Relaxed surfaces of RbTa8B2Te8 (Pmn21)

Miller indices refer to the conventional cell with roughly a = 4.7 Å, b = 10.6 Å, c = 21.2 Å. A slab's termination, or an adsorbate's site, needn't be the most stable one. Unless it was free, the lattice is the bulk crystal's, which may come from another functional.

A (102) slab (12 B, 6 Rb, 48 Ta and 48 Te atoms), relaxed in r2SCAN with the first 50 atoms held:
114
Lattice="10.5655 0 0 0 23.5317 0 0 0 29.7935" pbc="T T F"
Te 8.919 14.326 12.281
Ta 1.597 8.683 12.386
Te 4.501 20.592 12.449
Te 4.669 2.979 12.465
Ta 7.355 20.708 12.5
B 7.905 18.339 12.649
B 2.66 6.498 12.82
Ta 2.12 4.149 12.978
Te 9.851 4.244 13.02
Te 9.907 21.871 13.01
Ta 6.855 16.144 13.079
Te 3.646 10.496 13.182
Rb 7.953 10.91 13.364
Ta 9.748 16.822 13.377
Te 4.141 16.92 13.42
Ta 4.767 5.57 13.602
Ta 0.576 6.55 14.033
Te 1.13 18.696 14.199
Ta 6.09 18.813 14.251
Te 1.647 1.609 14.446
Te 6.064 7.875 14.614
Te 5.896 13.794 14.63
Ta 8.968 19.498 14.551
Ta 3.211 7.992 14.665
B 2.66 5.622 14.814
B 7.905 17.313 14.986
Ta 8.446 14.964 15.144
Ta 3.71 3.427 15.244
Te 0.658 9.154 15.176
Te 0.714 15.06 15.186
Te 6.919 21.311 15.347
Ta 0.817 4.105 15.542
Rb 2.612 21.725 15.529
Te 6.424 4.203 15.585
Ta 5.799 16.385 15.768
Ta 9.989 17.366 16.198
Te 9.435 5.98 16.365
Ta 4.475 6.096 16.416
Te 8.919 12.425 16.612
Ta 1.597 6.781 16.717
Te 4.669 1.078 16.796
Te 4.501 18.69 16.78
Ta 7.355 18.807 16.831
B 7.905 16.438 16.98
B 2.66 4.596 17.151
Ta 2.12 2.248 17.309
Te 9.907 19.97 17.341
Te 9.851 2.343 17.351
Ta 6.855 14.242 17.41
Te 3.646 8.594 17.513
Te 5.638 20.1 7.43
Te 4.597 5.203 7.782
Te 8.937 16.371 7.888
Te 10.401 21.138 8.044
Te 10.021 6.347 8.397
Ta 2.183 6.087 8.708
Ta 7.028 18.21 8.79
B 2.697 8.214 8.959
Rb 8.095 12.949 8.986
Ta 9.68 18.75 9.123
Ta 4.724 7.448 9.367
Ta 0.658 8.413 9.759
Te 1.681 3.565 10.021
Te 5.828 15.927 10.037
Ta 6.197 20.752 9.982
Te 5.977 9.848 10.061
Ta 8.814 21.351 10.237
Ta 3.191 9.791 10.409
Te 0.73 11.097 10.502
B 2.677 7.421 10.697
Te 0.793 17.149 10.76
B 7.914 19.197 10.767
Ta 8.46 16.893 10.862
Rb 2.407 23.416 10.851
Ta 3.727 5.323 10.972
Te 6.904 23.244 11.038
Te 6.442 6.106 11.179
Ta 0.855 6.002 11.267
Ta 5.851 18.298 11.495
Te 9.449 7.923 11.946
Ta 9.96 19.269 11.939
Ta 4.498 7.981 12.132
Ta 9.733 14.967 17.658
Te 4.146 14.949 17.841
Ta 4.685 3.722 17.869
Rb 7.84 8.937 17.875
Ta 0.637 4.667 18.291
Ta 6.083 16.922 18.545
Te 1.14 16.79 18.583
Ta 8.976 17.626 18.827
Ta 3.176 6.001 18.928
B 7.921 15.519 19.096
B 2.647 3.611 19.292
Te 6.07 5.833 19.262
Te 6.028 11.845 19.33
Ta 3.823 1.58 19.391
Ta 8.467 13.163 19.431
Te 1.77 23.29 19.528
Ta 0.738 2.293 19.7
Te 0.656 7.144 19.798
Te 0.625 13.113 19.822
Te 6.908 19.387 19.752
Ta 5.902 14.527 20.04
Rb 2.622 19.579 20.321
Ta 9.96 15.506 20.442
Ta 4.463 4.127 20.688
B 7.935 14.756 20.853
Ta 1.543 4.822 20.974
Ta 7.399 16.883 21.049
Te 5.645 1.784 21.361
Te 4.653 16.595 21.392
Te 10.144 3.231 21.941
Te 9.86 17.88 21.865
Te 3.387 5.239 22.896
